Relaxed structures from a DFT study of interstitial C at the Si core of the basal 30° Shockley partial in SiC (P63mc)

They can include metastable forms and reference structures, such as a clean host or a free molecule. Learned potentials proposed many of the starting structures, and made any amorphous part.

The defect in the dipole's cell (C449Si448, charge +1, net moment 1 μB), relaxed in r2SCAN:
897
Lattice="19.1785 -20.1684 -0.681 18.2296 20.1684 0.7312 0 0 12.3107" pbc="T T T"
Si 11.866 0.264 0.043
C 19.041 -2.832 0.15
C 24.32 -2.783 0.106
Si 20.797 -2.194 0.116
C 15.39 -0.33 0.08
C 17.272 -17.957 0.196
Si 20.837 -17.332 0.199
C 20.894 -5.35 0.237
Si 19.098 -4.728 0.223
Si 15.485 -2.219 0.187
C 15.552 -15.435 0.286
C 20.888 -15.441 0.252
Si 19.114 -14.809 0.262
C 19.141 -12.913 0.291
C 24.502 -12.926 0.317
Si 15.585 -12.288 0.323
Si 20.925 -12.29 0.293
C 15.592 -10.404 0.323
C 20.932 -10.397 0.304
Si 17.368 -9.772 0.301
Si 22.713 -9.763 0.327
C 17.361 -7.879 0.282
C 22.705 -7.858 0.32
Si 15.58 -7.261 0.295
Si 20.915 -7.244 0.282
C 15.56 -5.376 0.267
Si 13.779 -4.756 0.308
Si 24.463 -4.682 0.273
C 13.739 -2.863 0.272
Si 10.249 -2.319 0.335
C 13.805 -12.905 0.361
C 10.257 -10.392 0.423
C 26.289 -10.404 0.392
Si 12.037 -9.775 0.372
C 12.033 -7.893 0.353
Si 10.253 -7.285 0.414
Si 26.286 -7.215 0.409
C 10.25 -5.414 0.419
C 26.29 -5.266 0.402
Si 28.072 -9.775 0.459
C 28.07 -7.857 0.494
Si 8.48 -4.785 0.494
C 8.487 -2.907 0.535
C 31.685 -5.356 0.616
Si 29.911 -4.714 0.569
Si 8.667 0.247 0.592
C 3.223 -2.845 0.67
C 29.954 -2.81 0.651
Si 5.001 -2.221 0.653
Si 31.782 -2.195 0.709
C 5.075 -0.327 0.751
C 31.885 -0.3 0.848
Si 3.328 0.313 0.781
Si 35.428 0.322 0.845
Si 30.149 0.344 0.913
C 3.426 2.203 0.877
Si 7.05 2.786 0.94
C 8.847 2.114 0.99
C 30.201 2.237 1.026
Si 33.743 2.846 0.964
C 7.09 4.685 0.999
Si 5.303 5.337 0.967
Si 7.112 7.857 1.045
Si 28.478 2.968 1.132
Si 10.697 5.294 1.124
Si 32.018 5.374 1.067
C 10.691 7.21 1.128
C 28.488 4.822 1.155
Si 26.709 5.422 1.228
C 26.708 7.297 1.223
Si 12.474 7.847 1.208
Si 28.488 7.905 1.166
C 12.469 9.748 1.22
Si 24.927 10.401 1.223
C 24.93 12.281 1.221
C 26.964 -2.139 1.339
C 24.991 2.268 1.298
C 12.496 4.683 1.258
C 23.179 4.759 1.309
Si 16.074 5.349 1.324
Si 21.4 5.378 1.333
C 16.052 7.245 1.283
C 21.383 7.267 1.304
Si 17.828 7.876 1.302
Si 23.153 7.9 1.278
C 17.82 9.765 1.293
C 23.15 9.777 1.262
Si 14.254 10.385 1.266
Si 19.599 10.4 1.291
C 14.261 12.287 1.289
C 19.607 12.292 1.301
Si 12.484 12.914 1.261
Si 17.834 12.914 1.312
Si 23.161 12.909 1.269
C 17.859 14.804 1.346
C 23.177 14.792 1.301
Si 16.091 15.436 1.349
Si 21.415 15.431 1.34
Si 25.045 0.383 1.389
C 14.338 2.189 1.417
C 19.701 2.219 1.414
Si 12.521 2.784 1.351
Si 17.912 2.839 1.417
Si 23.213 2.877 1.354
C 17.863 4.727 1.352
C 16.142 17.332 1.412
Si 17.932 17.964 1.425
C 23.329 -0.286 1.499
Si 19.795 0.325 1.519
C 18.007 19.859 1.502
C 18.052 -0.32 1.564
Si 14.447 0.298 1.594
C 19.933 -17.959 1.725
Si 18.17 -17.328 1.743
C 16.388 -2.846 1.726
C 21.719 -2.818 1.683
Si 18.14 -2.208 1.677
Si 23.476 -2.165 1.658
C 12.66 -0.352 1.69
C 18.216 -15.439 1.795
Si 16.448 -14.805 1.824
Si 21.793 -14.816 1.8
C 21.818 -12.916 1.83
Si 18.252 -12.29 1.834
C 18.26 -10.402 1.839
Si 20.037 -9.768 1.838
C 14.694 -7.882 1.844
C 20.03 -7.871 1.823
Si 18.245 -7.253 1.814
C 18.223 -5.364 1.775
C 23.582 -5.326 1.816
Si 16.437 -4.739 1.788
Si 21.774 -4.715 1.77
Si 12.825 -2.235 1.804
C 16.471 -12.913 1.853
Si 12.924 -12.276 1.91
Si 23.606 -12.296 1.854
C 12.928 -10.399 1.903
C 23.609 -10.397 1.872
Si 14.702 -9.772 1.864
Si 25.393 -9.768 1.921
C 25.388 -7.851 1.933
Si 12.912 -7.267 1.88
Si 23.595 -7.232 1.863
C 12.893 -5.38 1.863
Si 11.113 -4.759 1.941
C 11.066 -2.833 1.949
Si 9.365 -9.774 1.97
C 9.363 -7.899 1.959
Si 7.591 -7.276 2.019
C 7.599 -5.401 2.044
Si 27.241 -4.831 1.997
Si 28.995 -7.271 2.055
C 29.029 -5.377 2.087
Si 5.841 -4.75 2.106
Si 7.666 -2.259 2.117
Si 32.6 -4.729 2.179
C 27.556 -2.963 2.172
C 5.878 -2.856 2.165
Si 2.354 -2.208 2.221
C 7.826 -0.367 2.195
C 32.654 -2.829 2.252
Si 29.283 -2.169 2.288
Si 34.453 -2.202 2.28
C 2.423 -0.313 2.298
Si 0.672 0.319 2.322
Si 6.026 0.287 2.279
Si 27.637 0.514 2.32
C 34.529 -0.307 2.375
Si 32.774 0.33 2.413
C 6.126 2.175 2.447
Si 4.345 2.819 2.433
C 29.293 -0.304 2.476
C 32.847 2.218 2.499
C 4.394 4.713 2.49
Si 9.779 2.726 2.62
Si 31.096 2.862 2.565
C 9.79 4.645 2.627
C 31.125 4.748 2.611
Si 8 5.307 2.562
C 8.008 7.22 2.589
C 27.619 2.341 2.691
Si 29.37 5.417 2.686
C 29.376 7.293 2.697
Si 9.794 7.843 2.657
C 9.791 9.75 2.688
Si 25.855 2.919 2.806
C 25.829 4.789 2.785
Si 13.394 5.327 2.799
Si 24.054 5.4 2.833
C 13.376 7.228 2.763
C 18.721 7.256 2.847
C 24.044 7.282 2.813
Si 15.155 7.863 2.811
Si 20.493 7.886 2.841
Si 25.818 7.905 2.769
C 15.147 9.756 2.81
C 20.487 9.771 2.828
C 25.816 9.777 2.754
Si 11.581 10.375 2.754
Si 16.93 10.392 2.831
Si 22.264 10.404 2.806
C 11.591 12.278 2.786
C 16.939 12.289 2.847
C 22.27 12.291 2.81
Si 15.163 12.91 2.839
Si 20.5 12.915 2.84
C 11.605 2.135 2.894
C 22.351 2.234 2.912
Si 15.235 2.824 2.944
Si 20.569 2.852 2.939
C 15.189 4.713 2.864
C 20.525 4.738 2.884
Si 18.742 5.363 2.883
C 15.191 14.803 2.874
C 20.522 14.801 2.873
Si 18.756 15.435 2.894
C 26.044 -0.257 2.96
Si 22.432 0.343 3.025
C 17.033 2.207 2.966
C 18.802 17.329 2.954
C 15.399 -0.334 3.124
C 20.691 -0.309 3.076
Si 17.142 0.312 3.078
C 19.044 -2.833 3.23
C 24.466 -2.8 3.233
Si 20.803 -2.195 3.2
C 17.272 -17.957 3.274
Si 20.838 -17.333 3.275
C 20.888 -15.442 3.329
Si 19.114 -14.809 3.339
C 15.561 -5.377 3.341
C 20.894 -5.353 3.316
Si 19.099 -4.729 3.302
C 13.739 -2.868 3.328
Si 15.486 -2.222 3.252
Si 11.788 0.254 3.291
C 15.553 -15.435 3.363
C 13.806 -12.905 3.438
C 19.141 -12.914 3.369
C 24.499 -12.925 3.395
Si 15.585 -12.289 3.399
Si 20.925 -12.291 3.37
C 15.592 -10.405 3.398
C 20.932 -10.398 3.381
Si 12.037 -9.775 3.448
Si 17.368 -9.773 3.378
Si 22.713 -9.766 3.404
C 12.033 -7.894 3.43
C 17.361 -7.88 3.358
C 22.705 -7.861 3.397
Si 15.581 -7.262 3.373
Si 20.915 -7.246 3.361
Si 13.78 -4.759 3.38
Si 24.481 -4.711 3.357
Si 26.196 -2.089 3.397
C 10.257 -10.39 3.501
C 26.288 -10.408 3.471
Si 28.075 -9.785 3.541
Si 10.253 -7.287 3.482
Si 26.283 -7.258 3.499
C 10.248 -5.417 3.489
C 26.279 -5.354 3.487
C 28.074 -7.874 3.572
Si 8.477 -4.791 3.583
C 8.474 -2.918 3.646
Si 10.227 -2.317 3.595
C 31.703 -5.368 3.698
Si 29.94 -4.728 3.67
C 3.224 -2.844 3.742
Si 5.003 -2.221 3.722
C 30.059 -2.83 3.804
Si 31.828 -2.19 3.832
C 5.084 -0.326 3.794
Si 3.332 0.312 3.838
Si 8.592 0.262 3.841
Si 35.432 0.322 3.925
C 31.88 -0.294 3.951
Si 30.124 0.36 4.023
C 3.429 2.202 3.952
Si 7.036 2.802 4.025
Si 33.744 2.847 4.042
Si 5.299 5.341 4.046
C 8.812 2.138 4.086
C 30.21 2.241 4.111
C 7.082 4.695 4.078
Si 32.02 5.375 4.144
Si 7.111 7.854 4.123
C 10.216 -0.507 4.158
Si 28.475 2.921 4.216
C 28.485 4.796 4.233
Si 10.699 5.294 4.198
C 10.691 7.209 4.205
Si 28.488 7.907 4.243
C 12.502 4.687 4.329
Si 26.713 5.417 4.306
C 26.71 7.294 4.301
Si 12.475 7.845 4.288
C 12.47 9.745 4.303
C 23.151 9.777 4.339
Si 14.256 10.382 4.345
Si 24.928 10.402 4.3
C 24.931 12.282 4.297
Si 12.491 12.906 4.341
Si 23.161 12.91 4.344
C 24.996 2.263 4.368
Si 12.534 2.795 4.423
Si 23.218 2.872 4.428
C 17.861 4.726 4.43
C 23.181 4.756 4.386
Si 16.073 5.348 4.402
Si 21.401 5.376 4.41
C 16.052 7.244 4.362
C 21.384 7.266 4.381
Si 17.827 7.875 4.38
Si 23.154 7.899 4.354
C 17.82 9.764 4.371
Si 19.599 10.399 4.369
C 14.266 12.282 4.369
C 19.608 12.292 4.379
Si 17.834 12.913 4.391
C 17.861 14.803 4.425
C 23.177 14.792 4.374
Si 16.094 15.435 4.429
Si 21.415 15.432 4.415
Si 25.096 0.381 4.48
C 14.354 2.191 4.489
C 19.698 2.217 4.492
Si 17.908 2.837 4.495
C 16.146 17.332 4.493
Si 17.935 17.963 4.504
C 18.033 -0.319 4.643
C 23.356 -0.291 4.561
Si 19.785 0.323 4.597
C 18.009 19.859 4.582
Si 23.498 -2.175 4.746
C 12.843 -0.367 4.746
Si 14.531 0.297 4.655
C 19.936 -17.96 4.802
Si 18.171 -17.329 4.822
Si 21.78 -4.72 4.846
C 16.378 -2.843 4.804
C 21.734 -2.821 4.752
Si 18.134 -2.208 4.754
C 18.216 -15.44 4.873
Si 16.447 -14.805 4.903
Si 21.789 -14.812 4.879
C 16.47 -12.912 4.931
C 21.816 -12.915 4.908
Si 18.251 -12.29 4.912
Si 23.604 -12.298 4.932
C 18.259 -10.402 4.916
Si 14.707 -9.778 4.942
Si 20.037 -9.769 4.916
C 14.705 -7.895 4.921
C 20.028 -7.872 4.901
Si 18.243 -7.254 4.891
Si 23.595 -7.239 4.943
C 12.927 -5.42 4.94
C 18.219 -5.364 4.852
C 23.583 -5.338 4.893
Si 16.432 -4.738 4.866
C 27.219 -2.743 4.925
Si 12.869 -2.262 4.877
Si 12.925 -12.275 4.987
C 12.929 -10.398 4.981
C 23.607 -10.4 4.951
Si 9.367 -9.77 5.048
Si 25.391 -9.775 5.005
C 9.366 -7.891 5.037
C 25.383 -7.866 5.02
Si 12.929 -7.287 4.957
Si 11.153 -4.838 5.015
Si 27.201 -4.685 5.014
C 11.165 -3.009 5.017
Si 7.59 -7.277 5.098
Si 28.974 -7.241 5.13
C 7.591 -5.405 5.124
C 28.986 -5.33 5.156
Si 5.831 -4.756 5.184
C 5.845 -2.87 5.245
Si 7.603 -2.251 5.199
Si 32.608 -4.731 5.262
C 32.684 -2.835 5.35
Si 2.361 -2.208 5.299
Si 29.066 -2.148 5.269
C 7.614 -0.358 5.296
Si 34.466 -2.202 5.37
C 2.442 -0.313 5.375
Si 0.681 0.318 5.4
Si 5.929 0.303 5.371
C 29.175 -0.264 5.526
C 34.539 -0.306 5.454
Si 32.789 0.334 5.487
C 6.101 2.189 5.528
Si 4.334 2.831 5.513
C 32.853 2.222 5.579
Si 31.101 2.866 5.643
C 4.388 4.721 5.569
Si 8.002 5.307 5.64
Si 9.798 2.739 5.687
C 9.796 4.652 5.705
C 31.128 4.751 5.689
C 8.008 7.22 5.668
Si 9.795 7.842 5.737
C 27.592 2.371 5.766
Si 29.372 5.42 5.754
C 13.375 7.226 5.843
C 29.377 7.295 5.77
Si 25.818 7.908 5.845
C 9.791 9.748 5.768
C 25.817 9.781 5.83
Si 11.574 10.383 5.832
C 10.243 -0.516 5.897
Si 25.838 2.934 5.88
C 15.187 4.712 5.945
C 25.822 4.8 5.862
Si 13.391 5.323 5.88
Si 24.05 5.405 5.91
C 18.721 7.256 5.925
C 24.042 7.286 5.89
Si 15.154 7.862 5.89
Si 20.493 7.886 5.919
C 15.147 9.755 5.89
C 20.488 9.771 5.905
Si 16.93 10.391 5.909
Si 22.264 10.404 5.883
C 11.577 12.293 5.862
C 16.939 12.288 5.925
C 22.272 12.292 5.887
Si 15.164 12.909 5.918
Si 20.5 12.916 5.918
C 25.949 -0.286 6.015
C 11.636 2.153 5.953
C 17.029 2.207 6.047
C 22.354 2.232 5.986
Si 15.23 2.823 6.024
Si 20.57 2.851 6.014
C 20.525 4.738 5.96
Si 18.742 5.362 5.96
C 15.195 14.801 5.955
C 20.524 14.802 5.952
Si 18.758 15.436 5.973
C 18.806 17.331 6.033
C 20.696 -0.31 6.145
Si 22.441 0.34 6.088
Si 27.594 0.556 6.13
C 15.388 -0.33 6.234
Si 11.866 0.264 6.198
Si 17.134 0.313 6.174
C 19.046 -2.834 6.301
C 24.432 -2.8 6.323
Si 15.483 -2.219 6.341
Si 20.807 -2.197 6.271
C 17.273 -17.956 6.353
Si 20.837 -17.332 6.355
C 15.553 -15.434 6.442
C 20.887 -15.442 6.408
Si 19.114 -14.809 6.418
C 19.141 -12.913 6.447
Si 20.925 -12.291 6.449
C 17.361 -7.88 6.436
Si 20.914 -7.246 6.438
C 15.56 -5.377 6.422
C 20.894 -5.353 6.391
Si 19.099 -4.729 6.377
Si 24.471 -4.7 6.434
C 13.737 -2.864 6.426
Si 26.204 -2.132 6.361
C 13.805 -12.904 6.516
C 24.501 -12.927 6.473
Si 15.585 -12.288 6.479
C 15.592 -10.404 6.478
C 20.931 -10.398 6.459
Si 12.037 -9.774 6.528
Si 17.368 -9.773 6.456
Si 22.712 -9.766 6.483
C 12.034 -7.893 6.508
C 22.704 -7.862 6.477
Si 15.58 -7.262 6.45
C 26.281 -5.304 6.535
Si 13.778 -4.756 6.463
Si 10.248 -2.319 6.49
C 10.258 -10.391 6.578
C 26.289 -10.408 6.55
Si 28.073 -9.776 6.617
C 28.069 -7.86 6.648
Si 10.254 -7.285 6.569
Si 26.285 -7.223 6.564
C 10.249 -5.414 6.574
Si 8.48 -4.785 6.65
Si 29.908 -4.704 6.728
C 8.486 -2.907 6.69
Si 8.667 0.247 6.747
C 31.682 -5.353 6.771
C 3.224 -2.844 6.827
C 29.955 -2.805 6.801
Si 5.001 -2.221 6.808
Si 31.775 -2.192 6.874
C 5.075 -0.327 6.907
Si 3.328 0.313 6.937
C 31.886 -0.297 7.006
Si 35.43 0.323 7.004
C 3.426 2.203 7.033
Si 30.15 0.347 7.078
C 8.847 2.114 7.145
Si 7.05 2.786 7.096
Si 33.744 2.847 7.122
Si 5.303 5.336 7.123
C 30.202 2.243 7.181
C 7.09 4.685 7.155
Si 32.018 5.376 7.223
Si 7.112 7.855 7.202
Si 28.48 2.976 7.288
C 28.49 4.829 7.309
Si 10.697 5.294 7.28
C 10.691 7.209 7.285
Si 28.489 7.907 7.32
C 24.991 2.261 7.444
C 12.496 4.682 7.414
Si 26.711 5.429 7.38
C 16.052 7.245 7.44
C 26.709 7.302 7.377
Si 12.474 7.849 7.366
Si 23.153 7.901 7.432
C 12.467 9.751 7.38
C 17.82 9.765 7.449
C 23.15 9.778 7.417
Si 14.253 10.386 7.423
Si 19.599 10.4 7.447
Si 24.928 10.401 7.378
C 14.259 12.288 7.446
C 24.931 12.281 7.376
Si 12.48 12.918 7.417
Si 23.161 12.909 7.424
Si 12.521 2.784 7.507
Si 23.214 2.874 7.505
C 17.862 4.727 7.507
C 23.179 4.758 7.463
Si 16.074 5.35 7.48
Si 21.399 5.378 7.487
C 21.383 7.267 7.459
Si 17.828 7.876 7.458
C 19.608 12.292 7.456
Si 17.834 12.914 7.469
C 17.862 14.803 7.504
C 23.177 14.792 7.457
Si 16.094 15.436 7.509
Si 21.415 15.431 7.496
Si 25.057 0.366 7.553
C 14.338 2.189 7.572
C 19.697 2.219 7.566
Si 17.909 2.84 7.571
C 16.151 17.332 7.579
Si 17.937 17.964 7.586
C 18.046 -0.321 7.715
C 23.328 -0.29 7.65
Si 14.446 0.298 7.749
Si 19.788 0.325 7.668
C 18.009 19.859 7.659
C 21.718 -2.82 7.832
Si 18.135 -2.209 7.826
Si 23.481 -2.174 7.816
C 12.659 -0.352 7.845
C 19.933 -17.958 7.881
Si 18.17 -17.328 7.9
C 18.222 -5.366 7.928
Si 16.436 -4.74 7.942
Si 21.774 -4.718 7.923
C 16.384 -2.847 7.878
C 18.216 -15.439 7.952
Si 16.447 -14.805 7.98
Si 21.793 -14.815 7.956
C 16.471 -12.913 8.009
C 21.819 -12.915 7.986
Si 18.251 -12.29 7.99
Si 23.606 -12.295 8.009
C 18.259 -10.402 7.994
C 23.61 -10.396 8.028
Si 14.702 -9.772 8.02
Si 20.037 -9.769 7.994
C 14.694 -7.882 7.999
C 20.029 -7.872 7.978
Si 12.913 -7.267 8.035
Si 18.244 -7.254 7.968
Si 23.595 -7.232 8.02
C 12.893 -5.38 8.018
C 23.578 -5.333 7.973
C 27.209 -2.72 7.961
Si 12.824 -2.235 7.959
Si 12.924 -12.275 8.066
C 12.928 -10.398 8.059
Si 9.365 -9.774 8.126
Si 25.393 -9.763 8.078
C 9.364 -7.899 8.114
C 25.387 -7.847 8.09
Si 11.113 -4.759 8.096
Si 27.193 -4.658 8.077
C 11.065 -2.833 8.104
Si 7.591 -7.276 8.175
Si 28.969 -7.227 8.205
C 7.6 -5.401 8.199
C 28.977 -5.317 8.229
Si 5.841 -4.75 8.261
Si 32.59 -4.724 8.335
C 5.878 -2.856 8.321
Si 7.666 -2.259 8.273
Si 29.058 -2.154 8.329
C 32.639 -2.826 8.411
Si 2.355 -2.208 8.378
Si 34.443 -2.201 8.44
C 7.827 -0.367 8.351
Si 6.027 0.287 8.435
C 2.424 -0.313 8.454
C 34.526 -0.306 8.532
Si 0.673 0.32 8.479
Si 27.626 0.56 8.488
C 29.265 -0.288 8.618
Si 32.769 0.331 8.57
C 6.126 2.175 8.603
Si 4.345 2.82 8.589
C 4.395 4.713 8.646
C 32.846 2.219 8.656
Si 31.094 2.863 8.722
Si 8.001 5.307 8.718
C 8.008 7.221 8.746
C 27.612 2.375 8.848
Si 9.78 2.726 8.775
C 9.79 4.645 8.783
C 31.125 4.75 8.767
Si 29.37 5.42 8.842
Si 9.793 7.846 8.814
C 9.789 9.755 8.845
Si 25.845 2.943 8.948
C 25.826 4.806 8.934
C 13.375 7.23 8.919
C 29.376 7.296 8.852
Si 25.817 7.908 8.924
C 25.816 9.779 8.909
Si 11.572 10.389 8.909
C 11.572 12.3 8.94
C 11.605 2.135 9.049
C 15.189 4.713 9.02
C 20.521 4.741 9.038
Si 13.393 5.328 8.955
Si 18.74 5.364 9.038
Si 24.05 5.408 8.986
C 18.72 7.257 9.002
C 24.042 7.288 8.968
Si 15.155 7.865 8.967
Si 20.492 7.888 8.996
C 15.146 9.758 8.967
C 20.487 9.772 8.983
Si 16.928 10.394 8.986
Si 22.264 10.405 8.961
C 16.936 12.291 9.002
C 22.271 12.291 8.965
Si 15.158 12.913 8.995
Si 20.5 12.915 8.996
C 15.184 14.807 9.031
C 20.522 14.801 9.03
C 26.027 -0.229 9.1
C 17.033 2.207 9.121
C 22.342 2.24 9.06
Si 15.234 2.824 9.099
Si 20.563 2.855 9.09
Si 18.757 15.435 9.051
C 18.805 17.329 9.112
C 20.675 -0.308 9.221
Si 17.14 0.312 9.232
Si 22.411 0.349 9.163
Si 20.781 -2.195 9.34
C 15.398 -0.335 9.279
C 17.272 -17.956 9.43
Si 20.839 -17.332 9.431
C 19.029 -2.835 9.378
C 24.427 -2.778 9.39
Si 15.485 -2.223 9.406
Si 26.209 -2.095 9.379
Si 11.789 0.254 9.447
C 15.553 -15.435 9.519
C 20.889 -15.441 9.485
Si 19.115 -14.809 9.495
C 19.141 -12.913 9.524
Si 20.925 -12.29 9.526
C 20.932 -10.397 9.536
Si 17.368 -9.773 9.533
C 17.361 -7.88 9.513
Si 15.581 -7.262 9.528
Si 20.914 -7.246 9.515
C 15.561 -5.377 9.496
C 20.891 -5.354 9.468
Si 13.78 -4.759 9.535
Si 19.095 -4.729 9.455
Si 24.471 -4.687 9.507
C 13.739 -2.868 9.483
C 13.806 -12.905 9.594
C 24.5 -12.922 9.551
Si 15.585 -12.288 9.555
C 15.592 -10.404 9.553
C 26.289 -10.401 9.626
Si 12.037 -9.774 9.604
Si 22.713 -9.764 9.56
C 12.034 -7.893 9.586
C 22.704 -7.861 9.554
Si 10.253 -7.287 9.638
Si 26.286 -7.209 9.637
C 10.248 -5.417 9.645
C 26.279 -5.291 9.61
C 10.257 -10.389 9.656
Si 28.072 -9.769 9.693
C 28.067 -7.852 9.725
Si 8.477 -4.791 9.739
C 31.674 -5.35 9.849
Si 29.897 -4.697 9.805
C 8.474 -2.918 9.801
Si 10.228 -2.317 9.751
C 3.225 -2.844 9.898
C 29.929 -2.8 9.888
Si 5.003 -2.221 9.878
C 5.085 -0.326 9.95
Si 31.752 -2.186 9.954
Si 3.332 0.312 9.994
Si 8.593 0.262 9.997
C 31.86 -0.293 10.1
Si 35.429 0.322 10.08
C 3.429 2.203 10.107
Si 30.103 0.356 10.165
C 8.812 2.138 10.242
Si 7.036 2.802 10.181
Si 33.742 2.847 10.198
C 7.082 4.695 10.234
Si 5.3 5.343 10.202
C 10.216 -0.507 10.313
C 30.202 2.241 10.264
Si 32.019 5.375 10.3
Si 7.112 7.859 10.279
Si 28.471 2.93 10.375
C 28.483 4.803 10.391
Si 10.699 5.295 10.354
C 10.691 7.211 10.36
Si 12.474 7.85 10.442
Si 28.487 7.908 10.4
C 24.975 2.313 10.5
C 12.502 4.687 10.485
C 23.171 4.771 10.539
Si 26.711 5.422 10.46
C 16.052 7.245 10.517
C 21.381 7.271 10.536
C 26.709 7.298 10.456
Si 17.827 7.877 10.536
Si 23.152 7.902 10.51
C 12.466 9.753 10.456
C 17.82 9.765 10.526
C 23.151 9.779 10.495
Si 14.251 10.388 10.5
Si 19.599 10.4 10.524
Si 24.928 10.402 10.456
C 14.256 12.291 10.523
C 19.607 12.293 10.534
C 24.931 12.282 10.452
Si 12.476 12.921 10.494
Si 17.833 12.914 10.546
Si 23.162 12.91 10.5
C 23.178 14.792 10.53
Si 25.046 0.45 10.561
C 14.355 2.191 10.644
C 19.697 2.219 10.647
Si 12.534 2.795 10.578
Si 23.203 2.893 10.575
C 17.861 4.726 10.585
Si 16.073 5.348 10.558
Si 21.395 5.384 10.564
C 17.859 14.804 10.58
Si 16.09 15.437 10.584
Si 21.415 15.432 10.571
C 16.141 17.332 10.648
C 23.321 -0.271 10.693
Si 17.908 2.838 10.651
Si 17.932 17.964 10.66
C 18.008 19.859 10.737
Si 23.42 -2.158 10.848
C 18.031 -0.319 10.798
Si 14.532 0.297 10.811
Si 19.781 0.325 10.75
C 21.684 -2.819 10.892
Si 18.131 -2.208 10.908
C 12.844 -0.367 10.902
C 19.936 -17.96 10.958
Si 18.17 -17.329 10.976
C 18.216 -15.439 11.029
Si 21.79 -14.811 11.034
Si 18.243 -7.253 11.047
C 18.219 -5.363 11.008
C 23.58 -5.331 11.047
Si 16.431 -4.738 11.021
Si 21.771 -4.716 10.998
C 16.376 -2.843 10.96
C 27.169 -2.705 11.015
Si 12.87 -2.262 11.033
Si 16.447 -14.805 11.058
C 16.471 -12.912 11.087
C 21.818 -12.912 11.064
Si 12.924 -12.275 11.143
Si 18.252 -12.29 11.068
Si 23.606 -12.294 11.088
C 12.928 -10.398 11.136
C 18.259 -10.401 11.072
C 23.611 -10.393 11.107
Si 14.707 -9.778 11.097
Si 20.037 -9.768 11.072
C 14.705 -7.894 11.077
C 20.028 -7.871 11.057
Si 12.929 -7.287 11.113
Si 23.594 -7.229 11.095
C 12.927 -5.419 11.096
Si 9.367 -9.77 11.204
Si 25.395 -9.76 11.156
C 9.366 -7.891 11.193
C 25.39 -7.838 11.168
Si 11.153 -4.838 11.17
Si 27.18 -4.64 11.159
C 11.166 -3.009 11.173
Si 7.59 -7.277 11.254
Si 28.966 -7.224 11.283
C 7.592 -5.405 11.28
C 28.969 -5.308 11.31
Si 5.831 -4.756 11.34
Si 32.593 -4.728 11.408
C 5.846 -2.87 11.4
Si 7.603 -2.251 11.354
Si 29.014 -2.133 11.418
C 32.646 -2.831 11.477
Si 2.361 -2.208 11.454
Si 34.446 -2.201 11.511
C 7.615 -0.358 11.451
C 2.441 -0.313 11.53
Si 5.93 0.303 11.526
C 34.531 -0.307 11.605
Si 0.68 0.318 11.555
Si 32.78 0.332 11.634
C 29.159 -0.26 11.678
C 6.101 2.189 11.683
C 32.849 2.22 11.732
Si 4.335 2.832 11.669
C 4.388 4.721 11.724
Si 9.798 2.739 11.842
Si 31.097 2.863 11.795
C 31.125 4.749 11.844
Si 8.002 5.309 11.795
C 8.009 7.222 11.823
C 27.586 2.368 11.923
C 9.796 4.652 11.859
Si 29.371 5.42 11.912
C 29.377 7.295 11.927
Si 9.794 7.846 11.891
C 9.789 9.755 11.921
Si 25.83 2.937 12.029
C 25.819 4.802 12.018
Si 13.392 5.324 12.035
C 13.375 7.227 11.996
C 24.041 7.288 12.046
Si 15.154 7.863 12.044
Si 25.817 7.907 12.002
C 15.146 9.757 12.043
C 25.817 9.78 11.986
Si 11.571 10.39 11.987
Si 22.264 10.405 12.039
C 11.57 12.302 12.018
C 22.271 12.293 12.043
C 10.243 -0.516 12.053
C 25.859 -0.154 12.079
C 11.636 2.153 12.108
C 22.354 2.241 12.141
C 15.187 4.712 12.1
C 20.524 4.74 12.116
Si 18.741 5.364 12.116
Si 24.047 5.408 12.064
C 18.72 7.257 12.08
Si 20.492 7.889 12.075
C 20.487 9.773 12.061
Si 16.929 10.393 12.064
C 16.936 12.29 12.079
Si 15.16 12.912 12.071
Si 20.5 12.916 12.073
C 15.186 14.805 12.107
C 20.523 14.802 12.106
Si 18.757 15.436 12.127
Si 25.951 -1.966 12.199
Si 22.435 0.35 12.237
C 17.031 2.207 12.204
Si 15.231 2.823 12.18
Si 20.569 2.854 12.17
C 18.805 17.331 12.187
C 20.694 -0.307 12.302
Si 17.137 0.313 12.332
Si 27.567 0.545 12.266
